Relaxed surfaces of NaMnAs (P4/nmm)

Miller indices refer to the conventional cell with roughly a = 4.2 Å, c = 7.0 Å. A slab's termination, or an adsorbate's site, needn't be the most stable one. Unless it was free, the lattice is the bulk crystal's, which may come from another functional.

A (001) slab (4 As, 4 Mn and 4 Na atoms), relaxed in r2SCAN+rVV10:
12
Lattice="4.1532 0 0 0 4.1532 0 0 0 26.826" pbc="T T F"
Na 1.038 1.038 7.45
As 3.115 3.115 8.389
Mn 3.115 1.038 9.905
Mn 1.038 3.115 9.905
As 1.038 1.038 11.404
Na 3.115 3.115 12.403
Na 1.038 1.038 14.423
As 3.115 3.115 15.422
Mn 3.115 1.038 16.921
Mn 1.038 3.115 16.921
As 1.038 1.038 18.437
Na 3.115 3.115 19.376
